Relaxed structures from a DFT study of these cases:
- tetrakis(dimethylamido)hafnium adsorbed on a full inhibitor layer of butyltrihydroxysilane (bound by Si(nBu)(OH)3 + H* → SiC4H11O2* + H2O; 2.8 per nm²) on amorphous SiO2 with 4.1 OH per nm²
- the reaction O-H* + Hf(NMe2)4 → O-Hf(NMe2)3* + HNMe2 (Hf(NMe2)4 = tetrakis(dimethylamido)hafnium) at a full inhibitor layer of butyltrihydroxysilane (bound by Si(nBu)(OH)3 + H* → SiC4H11O2* + H2O; 2.8 per nm²) on amorphous SiO2 with 4.1 OH per nm²
- the reaction [C4H10O2Si]H* + Hf(NMe2)4 → [C4H10O2Si]Hf(NMe2)3* + HNMe2 (Hf(NMe2)4 = tetrakis(dimethylamido)hafnium) at a full inhibitor layer of butyltrihydroxysilane (bound by Si(nBu)(OH)3 + H* → SiC4H11O2* + H2O; 2.8 per nm²) on amorphous SiO2 with 4.1 OH per nm²
- tetrakis(dimethylamido)hafnium adsorbed on a full inhibitor layer of butyltrihydroxysilane (bound by Si(nBu)(OH)3 + H* → SiC4H11O2* + H2O; 2.8 per nm²), less one molecule per cell, on amorphous SiO2 with 4.1 OH per nm²
- the reaction O-H* + Hf(NMe2)4 → O-Hf(NMe2)3* + HNMe2 (Hf(NMe2)4 = tetrakis(dimethylamido)hafnium) at a full inhibitor layer of butyltrihydroxysilane (bound by Si(nBu)(OH)3 + H* → SiC4H11O2* + H2O; 2.8 per nm²), less one molecule per cell, on amorphous SiO2 with 4.1 OH per nm²
- the reaction [C4H10O2Si]H* + Hf(NMe2)4 → [C4H10O2Si]Hf(NMe2)3* + HNMe2 (Hf(NMe2)4 = tetrakis(dimethylamido)hafnium) at a full inhibitor layer of butyltrihydroxysilane (bound by Si(nBu)(OH)3 + H* → SiC4H11O2* + H2O; 2.8 per nm²), less one molecule per cell, on amorphous SiO2 with 4.1 OH per nm²

They can include metastable forms and reference structures, such as a clean host or a free molecule. Learned potentials proposed many of the starting structures, and made any amorphous part.

A slab (C20H66HfN4O66Si32), relaxed in r2SCAN+rVV10 with the first 34 atoms held:
189
Lattice="12.0481 0 0 -0.1842 12.0409 0 0 0 30" pbc="T T F"
H 6.495 8.504 6
H 1.397 2.37 6.221
H 5.891 4.253 6.189
H 11.44 11.547 6.236
O 0.269 11.591 6.618
O 0.771 2.226 6.933
O 8.161 3.645 7.092
H 10.633 4.226 7.212
Si 6.606 3.958 7.436
Si 6.571 8.685 7.449
Si 0.771 0.764 7.654
O 7.192 10.182 7.744
H 2.94 4.14 7.884
Si 9.444 3.98 8.027
O 5.941 2.668 8.148
O 7.549 7.546 8.092
O 5.076 8.57 8.086
O 2.237 0.405 8.21
O 6.488 5.182 8.481
O 9.145 0.083 8.704
O 11.695 0.874 8.784
O 9.067 5.368 8.81
O 3.884 10.753 8.875
O 9.703 2.679 8.951
Si 7.654 6.183 8.968
Si 7.948 10.878 9.001
Si 3.326 0.06 9.346
Si 10.2 1.178 9.301
Si 4.285 9.267 9.312
O 8.806 9.659 9.647
O 2.968 8.441 9.835
O 6.863 11.426 10.101
O 5.329 9.28 10.562
O 2.308 11.819 10.685
Si 3.015 4.299 9.334
O 3.01 5.894 9.48
O 4.472 1.164 9.66
Si 5.366 2.515 9.67
O 4.387 3.75 9.988
O 1.807 3.599 10.159
O 7.294 6.479 10.507
Si 2.839 7.026 10.588
O 6.534 2.622 10.811
O 10.322 1.085 10.902
Si 9.198 9.491 11.217
O 1.4 6.801 11.3
O 11.729 3.258 11.534
O 10.666 10.052 11.502
O 4.131 7.03 11.599
Si 1.3 3.316 11.677
O 9.013 7.979 11.72
Si 7.087 11.477 11.706
O 9.039 3.162 11.849
Si 10.464 2.339 11.918
Si 7.674 7.091 11.944
Si 4.969 8.411 11.919
Si 7.581 2.419 12.035
Si 2.004 0.294 12.137
O 7.931 0.848 12.072
O 8.164 10.355 12.108
O 1.972 1.928 12.215
O 0.311 11.839 12.356
O 6.401 7.952 12.521
O 1.678 4.583 12.647
O 5.831 11.271 12.697
Si 1.138 6.125 12.764
O 3.951 9.245 12.849
Si 11.418 10.623 12.815
O 8.035 5.935 12.982
O 0.245 9.364 13.316
O 2.734 11.613 13.268
O 10.737 1.834 13.409
H 4.714 5.894 13.365
O 11.672 6.126 13.354
O 7.1 2.757 13.544
H 9.243 3.844 13.777
O 1.907 7.178 13.751
O 10.38 11.261 13.911
Si 3.336 10.264 13.956
O 5.025 5.3 14.053
Si 1.102 8.475 14.372
H 7.976 10.274 14.45
Si 5.942 11.237 14.352
Si 10.345 0.733 14.526
Si 8.483 5.762 14.531
O 9.18 4.284 14.634
O 6.229 0.706 14.874
O 8.794 1.035 14.871
Si 7.374 1.834 14.884
Si 11.247 6.484 14.924
O 9.658 6.813 14.936
O 2.244 9.498 14.887
O 7.109 10.253 14.866
O 4.545 10.678 14.92
H 5.176 8.146 15.138
O 0.016 7.836 15.383
O 0.9 2.901 15.478
H 1.819 3.184 15.544
Si 5.567 5.839 15.498
O 7.218 5.925 15.488
H 0.016 4.461 15.65
O 11.296 0.915 15.8
O 11.621 5.288 15.923
H 3.492 1.672 16.02
H 3.825 7.463 16.022
C 4.919 7.492 15.98
O 7.164 2.698 16.218
H 9.625 3.741 16.367
H 5.489 3.798 16.369
H 1.746 11.804 16.365
Si 0.459 1.715 16.562
O 5.172 4.685 16.594
C 1.877 0.636 17.026
C 3.223 1.384 17.046
H 4.353 11.719 17.033
H 7.705 11.968 17.096
O 9.525 3.245 17.196
H 8.407 9.519 17.189
H 6.576 7.972 17.295
C 5.488 8.097 17.274
H 5.31 9.179 17.27
H 2.701 4.634 17.437
H 5.292 1.174 17.533
H 9.515 0.265 17.648
C 4.381 0.576 17.635
H 3.109 2.305 17.628
Si 7.985 2.907 17.661
H 10.976 2.79 17.817
O 11.895 2.417 17.909
H 1.006 4.865 17.91
H 9.954 9.908 17.947
C 8.486 0.115 17.996
H 1.647 0.258 18.03
H 6.514 4.566 17.989
C 8.896 9.711 18.148
C 2.029 4.839 18.291
O 7.258 4.13 18.429
H 5.013 6.413 18.538
C 4.879 7.5 18.536
H 3.796 7.665 18.517
H 11.054 5.313 18.605
H 2.277 5.856 18.634
C 7.996 1.385 18.699
H 8.838 8.798 18.743
C 8.252 10.897 18.856
C 4.185 0.184 19.09
H 6.982 1.24 19.091
H 4.26 3.521 19.113
H 7.208 10.667 19.097
H 9.408 5.301 19.234
H 3.184 11.513 19.208
N 2.175 3.864 19.348
C 10.463 5.167 19.513
H 4.9 11.75 19.49
H 8.618 1.601 19.576
H 11.456 11.352 19.58
H 10.664 0.779 19.714
H 3.96 1.053 19.711
C 5.468 8.094 19.807
H 5.297 9.172 19.85
H 8.754 11.082 19.81
C 3.524 3.846 19.867
H 6.546 7.925 19.855
N 10.701 3.856 20.087
C 11.4 0.165 20.239
Hf 0.525 2.965 20.2
H 3.843 4.846 20.203
H 10.716 5.981 20.215
N 0.521 0.943 20.576
H 3.596 3.175 20.726
H 5.022 7.651 20.699
H 1.638 11.328 20.801
H 8.79 3.67 20.984
H 10.726 11.787 21.134
C 9.858 3.644 21.249
C 1.462 0.17 21.35
H 2.328 0.776 21.623
H 1.896 5.322 21.567
H 10.057 2.667 21.704
H 10.018 4.405 22.032
N 1.029 3.488 22.12
H 0.825 11.837 22.283
C 1.628 4.761 22.465
H 0.14 1.842 23.074
H 2.542 4.633 23.067
H 0.942 5.386 23.058
C 0.633 2.783 23.321
H 11.984 3.378 23.931
H 1.499 2.553 23.962

A slab (C20H66HfN4O66Si32), relaxed in r2SCAN+rVV10 with the first 34 atoms held:
189
Lattice="12.0481 0 0 -0.1842 12.0409 0 0 0 30" pbc="T T F"
H 6.495 8.504 6
H 1.397 2.37 6.221
H 5.891 4.253 6.189
H 11.44 11.547 6.236
O 0.269 11.591 6.618
O 0.771 2.226 6.933
O 8.161 3.645 7.092
H 10.633 4.226 7.212
Si 6.606 3.958 7.436
Si 6.571 8.685 7.449
Si 0.771 0.764 7.654
O 7.192 10.182 7.744
H 2.94 4.14 7.884
Si 9.444 3.98 8.027
O 5.941 2.668 8.148
O 7.549 7.546 8.092
O 5.076 8.57 8.086
O 2.237 0.405 8.21
O 6.488 5.182 8.481
O 9.145 0.083 8.704
O 11.695 0.874 8.784
O 9.067 5.368 8.81
O 3.884 10.753 8.875
O 9.703 2.679 8.951
Si 7.654 6.183 8.968
Si 7.948 10.878 9.001
Si 3.326 0.06 9.346
Si 10.2 1.178 9.301
Si 4.285 9.267 9.312
O 8.806 9.659 9.647
O 2.968 8.441 9.835
O 6.863 11.426 10.101
O 5.329 9.28 10.562
O 2.308 11.819 10.685
Si 3.003 4.298 9.334
O 2.981 5.892 9.475
O 4.469 1.167 9.661
Si 5.357 2.519 9.665
O 4.379 3.753 9.986
O 1.8 3.588 10.162
O 7.318 6.462 10.517
Si 2.857 7.027 10.588
O 6.525 2.624 10.805
O 10.322 1.094 10.907
Si 9.223 9.489 11.21
O 1.42 6.809 11.32
O 10.693 10.047 11.505
O 11.73 3.26 11.56
O 4.159 7.017 11.569
Si 1.302 3.306 11.682
O 9.043 7.975 11.71
Si 7.096 11.462 11.7
O 9.025 3.164 11.827
Si 10.451 2.351 11.928
Si 7.68 7.118 11.941
Si 4.973 8.396 11.923
Si 7.579 2.419 12.016
Si 2.022 0.285 12.149
O 7.907 0.846 12.081
O 8.204 10.371 12.106
O 1.975 1.92 12.223
O 0.335 11.821 12.392
O 6.447 8.035 12.477
O 1.692 4.573 12.654
O 5.845 11.216 12.684
Si 1.163 6.117 12.769
O 3.906 9.249 12.791
Si 11.424 10.612 12.833
O 7.997 5.999 13.042
O 2.763 11.616 13.283
O 10.712 1.834 13.421
O 11.703 6.124 13.374
O 0.229 9.342 13.357
O 7.098 2.778 13.53
O 1.939 7.156 13.777
Si 3.356 10.242 13.941
O 10.372 11.261 13.916
H 8.837 3.878 14.037
H 7.964 10.202 14.302
Si 5.956 11.198 14.332
Si 1.125 8.464 14.39
Si 10.295 0.729 14.523
H 3.904 6.803 14.523
Si 8.426 5.946 14.606
O 4.83 7.052 14.626
O 6.17 0.684 14.824
O 9.009 4.428 14.81
O 8.742 1.043 14.856
Si 7.305 1.816 14.857
Si 11.265 6.49 14.934
O 9.701 6.905 14.933
O 2.267 9.488 14.891
O 7.19 10.31 14.865
O 4.584 10.597 14.907
O 0.076 7.804 15.427
O 0.899 2.833 15.638
O 7.216 6.341 15.557
H -0.035 4.443 15.672
O 11.196 0.922 15.835
H 1.801 3.131 15.8
O 11.571 5.271 15.936
H 3.344 1.183 16.048
Si 5.639 6.579 15.968
O 7.077 2.669 16.187
O 4.983 5.163 16.436
H 9.474 3.798 16.454
H 1.371 11.589 16.617
Si 0.347 1.656 16.671
H 6.14 8.772 16.781
H 7.803 11.999 17.05
C 3.103 0.988 17.1
H 5.5 4.67 17.092
C 1.657 0.47 17.203
C 5.631 7.92 17.247
H 8.562 9.534 17.196
H 3.825 11.079 17.182
O 9.374 3.284 17.279
H 5.135 0.362 17.368
H 4.597 8.249 17.414
H 2.761 4.388 17.495
H 3.186 1.943 17.632
Si 7.823 2.878 17.627
C 4.139 0.012 17.663
H 9.504 0.38 17.807
H 10.815 2.759 17.857
H 1.072 4.773 17.899
C 8.454 0.153 18.021
O 11.722 2.369 17.994
H 10.024 10.08 18.019
H 1.423 0.206 18.243
O 6.946 4.12 18.246
C 8.982 9.783 18.174
C 2.074 4.651 18.319
H 7.239 7.039 18.411
H 11.02 5.294 18.582
C 6.295 7.572 18.587
C 7.796 1.37 18.687
H 2.406 5.64 18.675
H 8.984 8.876 18.78
C 8.197 10.909 18.837
H 6.751 1.151 18.936
H 5.086 5.833 19.003
H 7.145 10.622 18.952
H 7.115 4.432 19.139
H 9.348 5.331 19.125
H 6.571 8.492 19.113
H 4.152 3.212 19.203
C 3.897 11.885 19.173
N 2.086 3.662 19.374
C 10.39 5.201 19.471
C 5.415 6.742 19.514
H 4.668 11.192 19.52
H 2.935 11.487 19.496
H 8.291 1.596 19.64
H 4.23 0.797 19.687
H 4.5 7.304 19.735
H 8.577 11.091 19.848
H 11.063 11.389 19.835
H 10.367 0.874 19.973
C 3.402 3.526 19.95
N 10.588 3.928 20.125
H 10.609 6.054 20.137
Hf 0.367 2.931 20.241
H 3.76 4.477 20.374
C 11.091 0.229 20.48
H 7.064 5.861 20.639
N 0.27 0.945 20.731
H 3.397 2.79 20.757
C 6.119 6.39 20.817
H 1.292 11.259 20.929
H 8.65 3.777 20.973
C 9.719 3.79 21.268
H 6.38 7.291 21.378
H 10.439 11.907 21.411
C 1.215 0.143 21.467
H 1.818 5.288 21.488
H 5.5 5.763 21.462
H 2.137 0.701 21.649
H 9.908 2.851 21.801
H 9.835 4.61 21.998
N 0.906 3.51 22.142
C 1.544 4.78 22.417
H 0.628 11.875 22.445
H 2.462 4.656 23.016
H 0.885 5.456 22.985
H 0.002 1.928 23.177
C 0.508 2.874 23.377
H 1.374 2.663 24.026
H 11.87 3.507 23.963

A slab (C12H42O66Si32), relaxed in r2SCAN+rVV10 with the first 34 atoms held:
152
Lattice="12.0481 0 0 -0.1842 12.0409 0 0 0 30" pbc="T T F"
H 6.495 8.504 6
H 1.397 2.37 6.221
H 5.891 4.253 6.189
H 11.44 11.547 6.235
O 0.269 11.591 6.618
O 0.771 2.226 6.933
O 8.161 3.645 7.092
H 10.633 4.226 7.212
Si 6.606 3.958 7.436
Si 6.571 8.685 7.449
Si 0.771 0.764 7.654
O 7.192 10.182 7.744
H 2.94 4.14 7.884
Si 9.444 3.98 8.027
O 5.941 2.668 8.148
O 7.549 7.546 8.092
O 5.076 8.57 8.086
O 2.237 0.405 8.21
O 6.488 5.182 8.481
O 9.145 0.083 8.704
O 11.695 0.874 8.784
O 9.067 5.368 8.81
O 3.884 10.753 8.875
O 9.703 2.679 8.951
Si 7.654 6.183 8.968
Si 7.948 10.878 9.001
Si 3.326 0.06 9.346
Si 10.2 1.178 9.301
Si 4.285 9.267 9.312
O 8.806 9.659 9.647
O 2.968 8.441 9.835
O 6.863 11.426 10.101
O 5.329 9.28 10.562
O 2.308 11.819 10.685
Si 3.026 4.3 9.335
O 3.009 5.893 9.495
O 4.471 1.167 9.663
Si 5.374 2.514 9.674
O 4.399 3.754 9.988
O 1.824 3.584 10.158
O 7.288 6.479 10.505
Si 2.836 7.03 10.6
O 6.539 2.618 10.819
O 10.335 1.08 10.898
Si 9.195 9.483 11.214
O 1.403 6.787 11.323
O 11.732 3.266 11.516
O 10.674 10.024 11.481
O 4.125 7.043 11.613
Si 1.299 3.313 11.666
O 9.012 7.971 11.717
Si 7.097 11.486 11.709
O 9.054 3.163 11.841
Si 10.475 2.335 11.909
Si 7.672 7.087 11.943
Si 4.975 8.418 11.925
Si 7.599 2.417 12.038
Si 1.999 0.286 12.136
O 7.965 0.851 12.053
O 8.16 10.348 12.105
O 1.952 1.924 12.24
O 0.312 11.82 12.339
O 6.406 7.955 12.521
O 1.683 4.563 12.659
O 5.849 11.327 12.721
Si 1.148 6.111 12.792
Si 11.425 10.595 12.792
O 3.983 9.268 12.868
O 8.02 5.928 12.978
O 0.27 9.348 13.294
O 2.732 11.619 13.269
O 10.776 1.813 13.387
H 4.709 5.864 13.386
O 11.696 6.089 13.409
O 7.131 2.749 13.55
H 9.295 3.882 13.719
O 1.923 7.169 13.769
O 10.37 11.227 13.867
Si 3.352 10.283 13.968
O 5.011 5.281 14.089
Si 1.117 8.475 14.371
Si 5.955 11.291 14.38
Si 10.381 0.7 14.495
Si 8.494 5.738 14.52
H 7.967 10.281 14.453
O 9.222 4.283 14.593
H 1.499 2.962 14.843
O 6.279 0.746 14.937
O 8.841 1.018 14.86
Si 7.448 1.862 14.91
O 9.644 6.826 14.923
O 2.259 9.502 14.884
O 7.104 10.277 14.879
O 4.544 10.746 14.935
Si 11.233 6.496 14.959
H 5.336 8.177 15.07
O 0.019 7.852 15.38
O 0.814 3.028 15.515
Si 5.585 5.862 15.505
O 7.233 5.875 15.49
O 11.382 0.821 15.732
H 0.026 4.541 15.797
H 3.919 7.588 15.923
C 5.014 7.561 15.918
H 3.661 1.839 15.991
O 11.541 5.334 16.022
H 1.975 12.001 15.985
O 7.315 2.754 16.227
H 5.145 3.857 16.391
Si 0.5 1.709 16.486
O 5.121 4.783 16.656
C 2.014 0.697 16.78
H 9.907 4.159 16.837
C 3.298 1.522 16.978
H 7.935 0.035 17.2
C 5.568 8.181 17.209
H 5.405 9.265 17.177
H 4.366 11.83 17.224
H 6.654 8.043 17.251
H 8.433 9.657 17.324
O 9.64 3.433 17.417
H 3.078 2.44 17.536
H 9.583 0.451 17.628
H 5.352 1.304 17.568
H 1.798 0.113 17.682
C 4.411 0.762 17.703
Si 8.064 3.056 17.682
O 12.002 2.257 17.893
H 11.131 2.703 17.892
H 6.475 4.602 17.911
H 10.054 10.071 17.883
C 8.587 0.274 18.049
C 9.029 9.88 18.212
O 7.273 4.287 18.366
H 3.847 7.75 18.42
C 4.935 7.629 18.481
H 5.115 6.553 18.554
C 8.09 1.545 18.745
H 9.043 8.987 18.839
C 8.466 11.088 18.951
C 4.147 0.581 19.192
H 7.084 1.387 19.151
H 7.461 10.863 19.326
H 3.226 0.025 19.38
H 8.725 1.769 19.611
H 4.959 0.03 19.67
H 4.057 1.547 19.694
C 5.464 8.324 19.727
H 5.257 9.397 19.691
H 6.545 8.198 19.813
H 9.081 11.313 19.829
H 5.008 7.926 20.634

A slab (C12H42O66Si32), relaxed in r2SCAN+rVV10 with the first 34 atoms held:
152
Lattice="12.0481 0 0 -0.1842 12.0409 0 0 0 30" pbc="T T F"
H 6.495 8.504 6
H 1.397 2.37 6.221
H 5.891 4.253 6.189
H 11.44 11.547 6.235
O 0.269 11.591 6.618
O 0.771 2.226 6.933
O 8.161 3.645 7.092
H 10.633 4.226 7.212
Si 6.606 3.958 7.436
Si 6.571 8.685 7.449
Si 0.771 0.764 7.654
O 7.192 10.182 7.744
H 2.94 4.14 7.884
Si 9.444 3.98 8.027
O 5.941 2.668 8.148
O 7.549 7.546 8.092
O 5.076 8.57 8.086
O 2.237 0.405 8.21
O 6.488 5.182 8.481
O 9.145 0.083 8.704
O 11.695 0.874 8.784
O 9.067 5.368 8.81
O 3.884 10.753 8.875
O 9.703 2.679 8.951
Si 7.654 6.183 8.968
Si 7.948 10.878 9.001
Si 3.326 0.06 9.346
Si 10.2 1.178 9.301
Si 4.285 9.267 9.312
O 8.806 9.659 9.647
O 2.968 8.441 9.835
O 6.863 11.426 10.101
O 5.329 9.28 10.562
O 2.308 11.819 10.685
Si 3.012 4.301 9.335
O 3.015 5.897 9.486
O 4.474 1.163 9.659
Si 5.365 2.516 9.67
O 4.382 3.747 9.987
O 1.798 3.613 10.158
O 7.31 6.468 10.515
Si 2.839 7.03 10.591
O 6.531 2.627 10.812
O 10.329 1.085 10.9
Si 9.202 9.494 11.214
O 1.398 6.812 11.304
O 11.73 3.266 11.542
O 10.678 10.045 11.481
O 4.123 7.039 11.612
Si 1.301 3.319 11.678
O 9.023 7.982 11.722
Si 7.093 11.484 11.707
O 9.042 3.171 11.836
Si 10.465 2.341 11.912
Si 7.687 7.091 11.95
Si 4.978 8.411 11.923
Si 7.587 2.424 12.029
Si 2.009 0.3 12.137
O 7.945 0.856 12.056
O 8.166 10.358 12.105
O 1.978 1.93 12.191
O 0.319 11.836 12.363
O 6.414 7.953 12.515
O 1.678 4.591 12.645
O 5.844 11.304 12.716
Si 1.143 6.129 12.764
Si 11.42 10.617 12.798
O 3.984 9.256 12.87
O 8.067 5.957 13.008
O 0.243 9.356 13.312
O 2.747 11.618 13.258
O 10.72 1.825 13.399
H 4.589 5.867 13.443
O 11.677 6.138 13.366
O 7.119 2.763 13.542
H 9.268 3.82 13.762
O 1.913 7.18 13.755
O 10.355 11.237 13.872
O 5.116 5.334 14.045
Si 3.355 10.284 13.961
Si 1.119 8.489 14.365
Si 5.942 11.279 14.374
Si 10.336 0.707 14.502
Si 8.514 5.734 14.548
H 7.976 10.323 14.452
O 9.246 4.273 14.614
O 6.219 0.744 14.912
O 8.785 1.008 14.852
Si 7.39 1.849 14.891
Si 11.279 6.505 14.926
O 2.258 9.509 14.879
O 7.117 10.299 14.885
O 4.544 10.719 14.942
O 9.687 6.777 15.006
H 5.423 8.219 15.024
O 1.128 2.684 15.284
H 0.776 3.584 15.301
O 0.038 7.854 15.397
Si 5.611 5.902 15.493
O 7.261 5.861 15.525
O 11.283 0.858 15.769
O 11.795 5.234 15.8
C 5.073 7.619 15.871
H 3.978 7.666 15.855
H 2.407 0.17 16.089
O 7.243 2.732 16.211
H 9.628 3.753 16.335
Si 0.514 1.687 16.427
H 4.928 3.956 16.355
O 5.093 4.856 16.651
H 11.763 5.236 16.762
C 1.789 0.46 16.946
H 0.418 10.697 16.883
H 5.383 9.322 17.144
C 5.606 8.249 17.165
H 6.698 8.169 17.193
H 7.849 12.023 17.211
O 9.532 3.486 17.266
H 8.54 9.63 17.39
H 2.763 10.033 17.513
H 9.654 0.487 17.635
H 2.468 0.969 17.641
C 1 11.264 17.62
O -0.033 2.503 17.719
H 11.088 2.81 17.688
Si 7.995 3.019 17.66
H 6.421 4.564 17.914
H 10.174 10.095 17.867
C 8.668 0.267 18.058
H 0.875 8.509 18.133
C 9.169 9.889 18.246
H 3.924 7.63 18.343
C 2.027 10.341 18.265
O 7.17 4.19 18.407
C 5.015 7.651 18.435
H 0.281 11.577 18.387
H 5.328 6.609 18.544
C 8.101 1.519 18.732
H 9.231 9.012 18.894
C 1.373 9.117 18.894
H 2.58 10.901 19.026
C 8.606 11.1 18.98
H 7.101 1.317 19.132
H 2.099 8.486 19.408
H 7.621 10.861 19.396
H 8.715 1.786 19.602
H 0.615 9.413 19.623
H 5.072 9.473 19.606
C 5.416 8.438 19.675
H 6.502 8.457 19.789
H 9.247 11.357 19.83
H 4.994 8.004 20.582

A slab (C20H66HfN4O66Si32), relaxed in r2SCAN+rVV10 with the first 34 atoms held:
189
Lattice="12.0481 0 0 -0.1842 12.0409 0 0 0 30" pbc="T T F"
H 6.495 8.504 6
H 1.397 2.37 6.221
H 5.891 4.253 6.189
H 11.44 11.547 6.236
O 0.269 11.591 6.618
O 0.771 2.226 6.933
O 8.161 3.645 7.092
H 10.633 4.226 7.212
Si 6.606 3.958 7.436
Si 6.571 8.685 7.449
Si 0.771 0.764 7.654
O 7.192 10.182 7.744
H 2.94 4.14 7.884
Si 9.444 3.98 8.027
O 5.941 2.668 8.148
O 7.549 7.546 8.092
O 5.076 8.57 8.086
O 2.237 0.405 8.21
O 6.488 5.182 8.481
O 9.145 0.083 8.704
O 11.695 0.874 8.784
O 9.067 5.368 8.81
O 3.884 10.753 8.875
O 9.703 2.679 8.951
Si 7.654 6.183 8.968
Si 7.948 10.878 9.001
Si 3.326 0.06 9.346
Si 10.2 1.178 9.301
Si 4.285 9.267 9.312
O 8.806 9.659 9.647
O 2.968 8.441 9.835
O 6.863 11.426 10.101
O 5.329 9.28 10.562
O 2.308 11.819 10.685
Si 2.992 4.296 9.329
O 2.995 5.89 9.468
O 4.475 1.16 9.659
Si 5.35 2.52 9.663
O 4.362 3.742 9.987
O 1.77 3.591 10.128
O 7.38 6.434 10.548
Si 2.839 7.025 10.577
O 6.521 2.635 10.8
O 10.333 1.098 10.898
Si 9.208 9.515 11.217
O 1.385 6.814 11.272
O 10.663 10.123 11.487
O 11.736 3.261 11.588
O 4.135 7.023 11.572
Si 1.313 3.323 11.667
O 9.058 8.003 11.731
Si 7.092 11.494 11.704
O 9.026 3.195 11.819
Si 10.448 2.356 11.908
Si 4.987 8.377 11.91
O 7.956 0.867 12.032
Si 7.58 2.429 12.004
Si 7.731 7.099 11.982
Si 2.032 0.314 12.136
O 8.157 10.363 12.114
O 2.015 1.941 12.173
O 0.343 11.865 12.422
O 6.439 7.959 12.49
O 1.739 4.607 12.583
Si 1.181 6.135 12.742
O 5.848 11.349 12.724
Si 11.422 10.645 12.817
O 4.014 9.255 12.854
O 8.125 6.063 13.144
O 2.807 11.647 13.237
O 0.214 9.361 13.301
O 10.611 1.815 13.395
O 11.761 6.077 13.433
O 7.077 2.757 13.513
H 9.232 3.837 13.708
O 1.95 7.235 13.681
Si 3.375 10.286 13.925
O 10.369 11.251 13.923
Si 1.137 8.505 14.328
H 7.932 10.296 14.404
Si 5.924 11.303 14.375
Si 10.243 0.715 14.506
O 9.249 4.225 14.593
H 3.116 3.69 14.674
Si 8.644 5.75 14.651
O 8.681 0.95 14.847
O 2.25 9.557 14.829
O 6.145 0.764 14.941
Si 7.324 1.861 14.872
O 0.836 2.766 14.87
O 7.096 10.305 14.883
O 4.556 10.678 14.942
H 0.612 3.704 15.032
H 2.849 5.419 14.965
H 4.462 4.737 15.142
Si 11.516 6.39 15.058
H 5.627 8.382 15.087
O 9.905 6.628 15.176
C 3.392 4.54 15.309
O 5.359 7.487 15.324
O 0.13 7.865 15.408
O 7.461 5.882 15.716
O 11.117 0.995 15.823
H 2.67 0.82 15.888
O 0.159 5.28 15.969
H 1.247 11.642 16.017
Si 0.472 1.808 16.129
O 7.255 2.773 16.18
H 9.636 3.681 16.185
H 2.868 7.213 16.407
C 1.777 0.543 16.457
H 3.781 2.271 16.506
Si 6.31 6.799 16.462
N 3.11 4.272 16.716
H 5.011 3.388 17.04
C 3.947 3.151 17.139
O 9.595 3.468 17.141
H 4.539 5.441 17.201
H 8.108 8.306 17.165
H 2.137 8.611 17.215
O 0.141 2.811 17.423
H 11.218 3.005 17.444
O 5.451 5.776 17.393
C 2.692 7.677 17.381
H 6.535 9.001 17.46
H 3.133 10.585 17.512
H 4.248 0.02 17.588
Si 8.078 2.944 17.59
C 7.109 8.07 17.554
H 8.519 0.574 17.711
H 11.364 7.394 17.666
Hf 1.379 4.918 17.754
H 3.68 7.957 17.784
C 2.151 0.304 17.926
H 10.608 5.042 17.88
C 3.24 11.52 18.07
H 3.745 2.879 18.174
H 6.636 4.607 18.161
N 1.983 6.796 18.276
H 2.281 1.26 18.44
H 9.787 7.093 18.442
H 1.139 11.839 18.438
C 8.3 1.334 18.472
O 7.337 4.031 18.525
C 10.866 6.935 18.517
N 11.178 5.494 18.593
H 7.349 1.043 18.932
C 7.197 7.684 19.035
H 10.357 1.652 19.053
H 7.737 6.736 19.153
H 9.646 11.273 19.331
H 11.226 7.425 19.42
H 6.19 7.49 19.422
H 8.85 8.99 19.448
C 9.42 1.325 19.519
N 1.846 3.998 19.541
H 1.299 8.366 19.52
C 3.589 11.225 19.521
H 3.557 5.239 19.632
C 1.848 7.411 19.575
H 4.5 10.627 19.603
H 0.421 2.475 19.795
H 7.286 9.689 19.787
H 10.79 3.872 19.877
C 10.709 4.956 19.879
C 7.866 8.763 19.874
H 2.834 7.641 20.011
H 2.785 10.671 20.013
H 3.928 0.109 20.084
H 9.664 5.229 20.069
C 9.47 11.994 20.138
C 3.051 4.466 20.213
H 9.199 2.049 20.312
C 1.251 2.94 20.324
H 1.323 6.753 20.27
H 3.764 3.641 20.36
H 1.983 2.147 20.546
H 11.756 0.212 20.604
H 8.557 11.665 20.644
H 11.336 5.343 20.683
C 10.642 11.977 21.109
H 2.828 4.878 21.21
H 0.884 3.304 21.297
C 8.018 8.378 21.338
H 8.635 7.481 21.442
H 10.785 10.989 21.549
H 7.048 8.163 21.792
H 10.673 0.646 21.925
H 8.489 9.175 21.917
